Relaxed point defects in MgAlAgGaLiS5 (P21)

Each is one defect in a periodic cell, named by the atoms that it adds and removes. Nearby atoms may have rearranged, and its site needn't be the most stable one. Unless it was free, the lattice is the bulk crystal's, which may come from another functional.

P in place of one S atom (Ag8Al8Ga8Li8Mg8PS39, charge +1), loosely relaxed in r2SCAN:
80
Lattice="-3.3096 6.4189 -9.9839 -3.3096 -6.4189 -9.9839 -13.1728 0 -0.0181" pbc="T T T"
Mg -18.658 -0.002 -19.96
S -10.886 -0.646 -17.855
Ga -15.265 0.123 -17.91
Ga -8.662 0.083 -17.892
S -17.5 -0.613 -17.841
S -14.178 -0.763 -16.104
S -7.584 -0.766 -16.061
Al -12.048 -0.033 -15.982
Al -5.47 -0.009 -15.916
S -12.036 2.236 -15.797
S -5.358 2.251 -15.753
S -17.669 -0.99 -14.159
S -11.062 -0.943 -14.189
Li -15.362 -0.235 -14.051
Li -8.809 -0.024 -14.062
Al -10.98 3.208 -14.07
Al -11.033 -3.206 -14.022
Al -17.658 -3.25 -13.95
S -8.902 2.43 -13.92
Al -17.721 3.184 -13.886
P -15.697 2.139 -13.195
Ga -14.132 3.562 -12.375
S -5.634 -3.869 -12.066
S -12.166 -3.835 -12.144
Ga -14.403 -3.18 -12.073
Ag -12.112 0.058 -12.05
S -5.796 2.547 -12.091
S -12.073 2.622 -12.14
Ga -7.86 -3.124 -12.05
S -14.431 -0.964 -12.042
S -7.951 -0.9 -12.043
Ag -5.576 0.001 -12.029
Ga -7.956 3.32 -12.047
S -15.626 2.257 -10.972
S -15.313 -3.994 -10.158
S -8.731 -3.962 -10.125
Mg -15.387 -0.1 -10.054
S -8.75 2.448 -10.11
Mg -4.595 3.23 -10.08
Mg -8.749 -6.396 -9.967
Mg -11.041 -3.199 -10.029
Mg -4.458 -3.245 -9.979
Mg -8.767 0.004 -9.986
Mg -11.01 3.271 -9.986
S -11.082 -0.758 -9.834
S -4.516 -0.808 -9.837
S -4.469 5.638 -9.831
S -11.064 5.688 -9.825
S -11.955 -4.069 -7.984
Ag -14.327 -3.106 -7.96
S -11.927 2.329 -7.998
S -5.168 2.293 -7.967
Ag -7.545 3.211 -7.957
S -5.272 -4.111 -7.909
Ag -7.637 -3.178 -7.937
S -14.235 -0.551 -7.891
S -7.597 -0.617 -7.875
Ga -11.984 0.097 -7.948
Ga -5.353 0.065 -7.917
Ag -14.043 3.385 -7.395
Li -10.743 -3.082 -6.293
S -4.296 -0.807 -6.082
S -10.885 -0.712 -6.098
Al -8.741 0.022 -6.005
Li -10.969 3.18 -5.965
Li -4.323 -3.261 -5.913
Al -2.19 -0.045 -5.941
Li -4.439 3.218 -5.903
S -8.706 2.28 -5.839
S -2.231 2.214 -5.693
S -14.32 -0.986 -4.195
S -7.75 -0.955 -4.242
Li -12.107 0.026 -4.086
Li -5.504 -0.008 -4.088
S -5.617 2.436 -3.905
S -12.21 2.451 -3.933
S -4.656 -0.874 -2.056
S -11.082 -0.72 -2.077
Ag -2.26 -0.011 -2.057
Ag -8.644 0.069 -2.085

P in place of one S atom (Ag8Al8Ga8Li8Mg8PS39, charge +3), loosely relaxed in r2SCAN:
80
Lattice="-3.3096 6.4189 -9.9839 -3.3096 -6.4189 -9.9839 -13.1728 0 -0.0181" pbc="T T T"
Mg -12.116 0.078 -19.848
Ga -15.278 0.106 -17.857
Ga -8.656 0.119 -17.894
S -17.485 -0.636 -17.843
S -10.91 -0.575 -17.821
S -14.192 -0.796 -16.061
S -7.57 -0.774 -16.099
Al -5.461 0.018 -15.954
Al -12.091 -0.031 -15.923
S -12.113 2.237 -15.79
S -5.459 2.281 -15.778
S -11.034 -0.974 -14.161
S -17.695 -0.914 -14.16
Li -8.79 -0.108 -14.159
Al -17.629 -3.169 -14.078
Li -15.418 -0.03 -14.079
Al -17.555 3.277 -14.1
Al -11.111 -3.226 -13.972
S -15.498 2.421 -13.971
Al -11.182 3.206 -14.016
S -9.043 2.384 -13.78
S -12.262 -3.901 -12.153
Ga -7.799 -3.741 -12.164
S -12.304 2.525 -12.189
S -5.585 -3.744 -12.102
Ga -14.479 -3.092 -12.088
S -14.508 -0.874 -12.071
Ag -12.124 -0.013 -12.064
S -5.332 2.714 -12.077
Ga -14.509 3.292 -12.141
Ag -5.369 0.175 -12.013
S -7.93 -0.049 -11.846
Ga -7.441 3.458 -11.778
P -9.007 1.77 -11.672
S -8.753 -3.742 -10.157
S -15.268 -3.95 -10.141
S -15.115 2.462 -10.101
Mg -15.317 -6.379 -9.984
Mg -11.292 -3.263 -10.032
Mg -15.31 0.011 -10.001
Mg -11.812 3.403 -10.006
Mg -4.376 -3.175 -9.935
S -11.149 -0.848 -9.852
Mg -4.204 3.312 -9.931
Mg -8.778 -1.087 -9.816
S -4.468 -0.75 -9.84
S -11.084 5.693 -9.818
S -4.469 5.724 -9.825
S -5.335 2.342 -8.066
S -11.645 2.275 -7.96
S -11.854 -4.099 -7.902
S -5.275 -4.074 -7.918
Ag -14.219 -3.156 -7.925
S -14.164 -0.606 -7.882
Ga -11.935 0.062 -7.918
Ga -5.335 0.113 -7.942
S -7.573 -0.577 -7.797
Ag -13.989 3.244 -7.819
Ag -7.51 -3.084 -7.632
Ag -7.44 3.406 -7.458
S -10.871 -0.786 -6.083
S -4.262 -0.719 -6.103
Li -4.36 3.205 -6.07
Li -4.297 -3.15 -5.981
Al -2.133 0.028 -5.999
Li -10.997 -3.191 -5.926
Al -8.775 -0.019 -5.932
Li -11.018 3.209 -5.882
S -8.785 2.243 -5.751
S -2.149 2.296 -5.834
S -7.753 -0.971 -4.164
S -14.336 -0.888 -4.22
Li -5.492 -0.12 -4.095
Li -12.08 0.011 -4.091
S -5.627 2.427 -4.029
S -12.239 2.448 -3.919
S -11.243 -0.904 -2.068
Ag -8.875 -0.029 -2.053
Ag -2.16 0.103 -2.062
S -4.574 -0.799 -1.941

P in place of one S atom (Ag8Al8Ga8Li8Mg8PS39, charge +2, atomic moments summing to 0.6 μB), relaxed in r2SCAN:
80
Lattice="-3.3096 6.4189 -9.9839 -3.3096 -6.4189 -9.9839 -13.1728 0 -0.0181" pbc="T T T"
S -17.439 -0.61 -17.87
Ga -8.659 0.049 -17.904
Ga -15.222 0.161 -17.879
S -10.913 -0.695 -17.846
S -14.103 -0.831 -16.123
S -7.582 -0.808 -16.079
Al -5.472 -0.002 -15.981
Al -11.996 -0.021 -15.936
S -5.494 2.269 -15.868
S -11.932 2.226 -15.7
S -11.007 -0.977 -14.168
S -17.626 -0.932 -14.226
Al -17.58 3.224 -14.18
Li -15.365 -0.041 -14.119
Al -17.629 -3.187 -14.019
Al -11.013 -3.231 -13.964
Li -8.766 0.002 -14.036
S -15.474 2.428 -14.017
Al -10.948 3.19 -13.91
S -8.845 2.43 -13.619
S -5.413 2.572 -12.243
Ga -14.466 3.249 -12.175
S -12.203 -3.831 -12.103
S -5.597 -3.832 -12.128
Ga -14.434 -3.114 -12.061
Ga -7.812 -3.109 -12.056
S -14.513 -0.889 -12.087
Ag -12.125 -0.061 -12.063
Ag -5.523 0.023 -12.071
S -12.244 2.498 -12.149
S -7.888 -0.879 -12.017
Ga -7.583 3.325 -11.874
S -8.734 -3.941 -10.152
Mg -4.319 3.279 -10.179
S -15.279 -3.952 -10.134
S -15.195 2.438 -10.126
Mg -15.321 -6.379 -9.99
Mg -8.699 -6.362 -9.963
Mg -4.44 -3.26 -9.989
Mg -11.053 -3.199 -9.994
Mg -15.312 -0.03 -10.012
Mg -12.033 3.538 -10.006
S -4.465 -0.797 -9.873
Mg -8.698 -0.225 -9.869
S -11.051 -0.744 -9.843
S -11.033 5.697 -9.813
S -4.445 5.663 -9.84
P -7.811 2.253 -9.7
S -5.983 2.262 -8.613
Ag -14.21 -3.123 -7.959
Ga -5.509 -0.02 -8.044
S -11.634 2.363 -7.962
Ag -9.149 3.53 -8.038
S -5.258 -4.141 -7.905
S -11.836 -4.046 -7.892
Ag -7.654 -3.366 -7.932
S -14.119 -0.552 -7.897
Ga -11.87 0.086 -7.914
Ag -14.085 3.269 -7.885
S -7.629 -0.821 -7.744
S -4.325 -0.569 -6.175
S -10.855 -0.745 -6.052
Al -2.145 0.049 -6.033
Li -10.836 -3.197 -5.932
Al -8.727 -0.031 -5.885
Li -4.455 -3.183 -5.828
S -8.673 2.227 -5.76
S -2.134 2.318 -5.848
Li -10.985 3.139 -5.753
Li -4.402 3.223 -5.782
S -14.366 -0.929 -4.271
S -7.705 -0.972 -4.121
Li -12.101 -0.04 -4.042
Li -5.459 -0.044 -4.02
S -12.233 2.401 -3.872
S -5.596 2.405 -3.868
Ag -2.187 0.048 -2.078
Ag -8.818 0.05 -2.056
S -11.164 -0.941 -2.033
S -4.541 -0.892 -1.989

P in place of one S atom (Ag8Al8Ga8Li8Mg8PS39, charge -1), relaxed in r2SCAN:
80
Lattice="-3.3096 6.4189 -9.9839 -3.3096 -6.4189 -9.9839 -13.1728 0 -0.0181" pbc="T T T"
Mg -18.636 0.023 -19.934
S -10.93 -0.604 -17.855
Ga -8.702 0.112 -17.903
Ga -15.235 0.211 -17.897
S -17.504 -0.648 -17.844
S -14.161 -0.854 -16.087
S -7.614 -0.752 -16.076
Al -12.092 -0.028 -15.951
Al -5.479 -0.005 -15.979
S -5.472 2.257 -15.785
S -12.013 2.237 -15.744
S -17.659 -0.952 -14.204
S -11.042 -0.959 -14.184
Li -15.374 -0.04 -14.125
Li -8.806 0.003 -14.063
Al -17.626 -3.215 -14.029
Al -11.047 -3.221 -14.016
Al -17.624 3.187 -14.037
Al -11.031 3.194 -13.982
S -15.509 2.43 -13.857
S -8.904 2.462 -13.87
S -12.207 -3.841 -12.148
S -5.601 -3.828 -12.129
Ga -14.439 -3.125 -12.076
Ga -7.835 -3.112 -12.093
S -14.532 -0.893 -12.061
S -7.903 -0.88 -12.056
Ag -12.157 0.017 -12.076
S -12.197 2.579 -12.11
S -5.596 2.603 -12.112
Ag -5.531 0.045 -12.049
Ga -14.432 3.305 -12.039
Ga -7.828 3.319 -12.041
S -15.333 -3.958 -10.164
S -8.734 -3.959 -10.209
S -15.31 2.432 -10.135
S -8.709 2.425 -10.148
Mg -8.837 -6.392 -9.973
Mg -11.076 -3.2 -10
Mg -4.463 -3.207 -10.001
Mg -15.354 -0.012 -9.989
Mg -8.76 -0.017 -9.991
Mg -11.028 3.177 -9.987
Mg -4.435 3.23 -9.995
S -11.075 -0.732 -9.865
S -4.501 -0.764 -9.828
S -11.093 5.587 -9.822
S -4.479 5.67 -9.818
Ag -14.028 -3.243 -7.987
Ag -7.762 -3.209 -7.958
S -5.299 2.325 -7.951
Ag -7.668 3.27 -7.953
S -5.339 -4.077 -7.949
S -14.209 -0.635 -7.877
S -7.61 -0.635 -7.861
Ga -11.966 0.061 -7.931
Ga -5.382 0.095 -7.917
S -11.894 2.291 -7.942
Ag -14.253 3.245 -7.925
P -11.744 -4.009 -7.844
S -4.3 -0.765 -6.087
S -10.874 -0.741 -6.074
Al -8.754 -0.013 -5.974
Al -2.173 -0.017 -5.983
Li -4.404 -3.235 -5.933
Li -10.97 3.149 -5.937
Li -4.405 3.21 -5.938
Li -10.94 -3.186 -5.793
S -2.162 2.248 -5.788
S -8.71 2.251 -5.823
S -14.351 -0.962 -4.217
S -7.763 -0.957 -4.186
Li -12.099 -0.021 -4.065
Li -5.504 -0.022 -4.054
S -12.206 2.432 -3.927
S -5.614 2.443 -3.934
Ag -2.219 0.032 -2.054
S -11.207 -0.885 -2.041
S -4.6 -0.872 -2.024
Ag -8.807 0.018 -2.01

P in place of one S atom (Ag20Al20Ga20Li20Mg20PS99, atomic moments summing to 0.5 μB), relaxed in r2SCAN:
200
Lattice="3.2768 -12.8377 -9.9748 3.3096 -12.8377 9.9839 -13.1728 -12.8377 -0.0181" pbc="T T T"
Ag -7.667 -22.434 -7.97
S -7.595 -26.305 -7.864
S -5.291 -23.354 -7.95
Ga -5.364 -19.164 -7.922
S 1.288 -16.909 -7.915
Ag -1.093 -16.012 -7.94
Ga 1.221 -12.742 -7.895
S -1.013 -19.873 -7.85
S -4.287 -26.451 -6.093
S -4.285 -20.025 -6.092
S 2.294 -20.03 -6.08
S 2.302 -13.6 -6.066
Al -8.749 -25.685 -5.982
Al -8.747 -19.265 -5.989
Al -2.169 -19.264 -5.97
Al -2.165 -12.848 -5.956
Li -4.381 -22.48 -5.942
Li -4.397 -16.062 -5.927
Li 2.192 -16.055 -5.901
Li 2.195 -9.656 -5.895
S -8.729 -29.842 -5.812
S -8.712 -23.419 -5.829
S -2.14 -23.43 -5.794
S -2.146 -17 -5.797
S -7.751 -26.633 -4.202
S -7.729 -20.205 -4.222
S -1.175 -20.217 -4.19
S -1.167 -13.798 -4.179
Li -5.497 -25.695 -4.081
Al -7.695 -22.471 -4.059
Li -5.485 -19.267 -4.077
Li 1.081 -19.293 -4.063
Li -5.498 -12.857 -4.07
Li 1.093 -6.434 -4.077
Al -7.726 -28.898 -4.033
Al -1.148 -22.481 -4.014
Al -7.726 -16.054 -4.032
Al -1.142 -16.063 -4.016
Li 1.085 -12.841 -4.049
Al -1.128 -9.644 -3.987
S -5.608 -29.661 -3.919
S -5.578 -23.236 -3.934
S 0.971 -23.24 -3.888
S -5.606 -16.81 -3.913
S 0.971 -16.843 -3.91
S 0.988 -10.387 -3.869
S -8.877 -29.529 -2.156
S -8.839 -23.078 -2.193
S -8.877 -16.664 -2.151
S -4.605 -32.985 -2.066
S -2.298 -29.517 -2.14
Ga -4.528 -28.796 -2.091
S -4.604 -26.567 -2.061
Ag -2.225 -25.652 -2.053
Ag -8.831 -25.624 -2.072
S -2.294 -23.097 -2.129
S 4.286 -23.096 -2.118
Ga -4.526 -22.38 -2.089
Ga 2.052 -22.378 -2.061
S -4.607 -20.151 -2.056
S -11.148 -20.11 -2.094
Ag -8.776 -19.219 -2.078
S -2.297 -16.68 -2.136
Ga -11.114 -15.957 -2.094
Ga 2.06 -15.984 -2.088
Ga -4.525 -15.949 -2.084
S 1.993 -13.763 -2.057
S -4.592 -13.72 -2.053
Ag -8.81 -12.814 -2.06
S -2.278 -10.24 -2.093
Ga -4.518 -9.539 -2.078
Ag -2.236 -6.388 -2.062
S 1.976 -26.564 -2.042
S 1.984 -20.15 -2.043
Ag -2.228 -19.235 -2.048
Ag 4.363 -19.242 -2.043
Ag -2.213 -12.798 -2.031
Ga 2.086 -9.515 -2.023
S -5.413 -36.081 -0.187
S -5.41 -29.657 -0.179
S 1.172 -29.654 -0.163
S -5.416 -23.244 -0.174
S -11.999 -16.815 -0.183
S -5.412 -16.818 -0.176
S 1.169 -16.832 -0.169
S -5.419 -10.4 -0.176
S 1.174 -23.238 -0.148
Mg -7.723 -22.472 -0.075
P 1.231 -10.448 -0.117
Mg -5.449 -32.099 -0.007
Mg -7.724 -28.899 -0.036
Mg -1.138 -28.887 -0.02
Mg -5.451 -25.686 -0.004
Mg 1.137 -25.679 0.02
Mg -1.137 -22.473 -0.01
Mg 5.452 -22.474 0
Mg -5.447 -19.258 0.001
Mg 1.137 -19.271 0.019
Mg -7.723 -16.052 -0.027
Mg -1.142 -16.057 -0.014
Mg 1.192 -12.944 0.046
Mg -12.033 -12.845 -0.007
Mg -5.445 -12.841 0.006
Mg -7.727 -9.631 -0.035
Mg -5.447 -6.419 0.002
Mg 1.137 -6.423 -0.027
Mg -1.136 -3.211 -0.008
S -7.758 -32.873 0.146
S -7.767 -26.453 0.139
S -7.755 -20.036 0.143
S -7.756 -13.612 0.146
Mg -1.133 -9.57 0.063
S -1.17 -32.866 0.154
S -1.173 -26.446 0.157
S 5.415 -26.444 0.179
S -1.174 -20.032 0.159
S -1.161 -13.618 0.17
S -1.188 -7.137 0.163
S -8.556 -29.784 2.028
S -1.98 -29.772 2.039
Ag -4.356 -28.859 2.032
Ga -8.663 -25.617 2.046
S -8.672 -23.365 1.965
S -1.984 -23.356 2.049
Ag -4.36 -22.442 2.03
Ga -8.643 -19.175 2.047
S -8.575 -16.948 2.028
S -1.984 -16.943 2.045
Ag -10.948 -16.022 2.023
Ag -4.363 -16.03 2.039
Ag -4.391 -9.59 2.033
Ag 2.152 -9.629 2.026
S -4.287 -32.716 2.11
S -4.288 -26.303 2.117
S 2.296 -26.295 2.142
Ga -2.053 -25.585 2.068
S 4.607 -23.351 2.06
Ag 2.224 -22.448 2.071
S -10.891 -19.888 2.1
S -4.29 -19.887 2.12
S 2.298 -19.888 2.14
Ga -2.053 -19.171 2.07
Ga 4.535 -19.176 2.077
Ag 2.226 -16.086 2.051
S -4.288 -13.476 2.123
Ga -8.64 -12.746 2.054
Ga -2.055 -12.748 2.071
S -2.025 -10.518 2.075
Ga -2.064 -6.297 2.08
S 2.312 -13.533 2.186
S -7.554 -32.871 3.884
S -7.564 -26.424 3.882
S -0.977 -26.444 3.9
S -7.569 -20.04 3.877
S -0.976 -20.034 3.9
S -0.984 -13.616 3.908
Li -7.673 -28.895 4.046
Al -5.437 -25.683 3.993
Li -7.706 -22.503 4.004
Al -5.448 -19.277 3.998
Al 1.144 -19.279 4.025
Li -7.675 -16.069 4.043
Al -5.444 -12.856 4
Al 1.134 -12.871 4.035
Al 1.131 -6.429 4.01
Li -1.081 -22.49 4.066
Li -1.09 -16.074 4.063
Li -1.104 -9.652 4.075
S -5.418 -29.836 4.173
S -5.432 -23.418 4.166
S 1.17 -23.423 4.215
S -5.425 -17.012 4.176
S 1.161 -17.013 4.201
S 1.152 -10.6 4.207
S -4.446 -26.625 5.775
S -11.036 -20.218 5.764
S -4.449 -20.215 5.778
S 2.148 -20.215 5.802
S -4.449 -13.801 5.781
S 2.135 -13.796 5.818
Li -8.782 -25.697 5.905
Al -4.419 -22.479 5.95
Li -8.779 -19.281 5.891
Li -2.193 -19.281 5.909
Li -2.198 -12.859 5.916
Al -4.421 -16.066 5.954
Al 2.167 -16.064 5.976
Al 2.162 -9.643 5.98
S -8.893 -23.237 6.051
S -2.3 -23.239 6.073
S -2.303 -16.823 6.075
S 4.288 -16.813 6.077
S -5.577 -23.095 7.827
S -7.877 -26.564 7.917
Ga -7.806 -22.376 7.88
S -1.299 -20.147 7.927
Ag -5.504 -19.235 7.922
S 1.011 -16.672 7.856
Ga -1.222 -15.955 7.902
Ag 1.074 -12.815 7.954
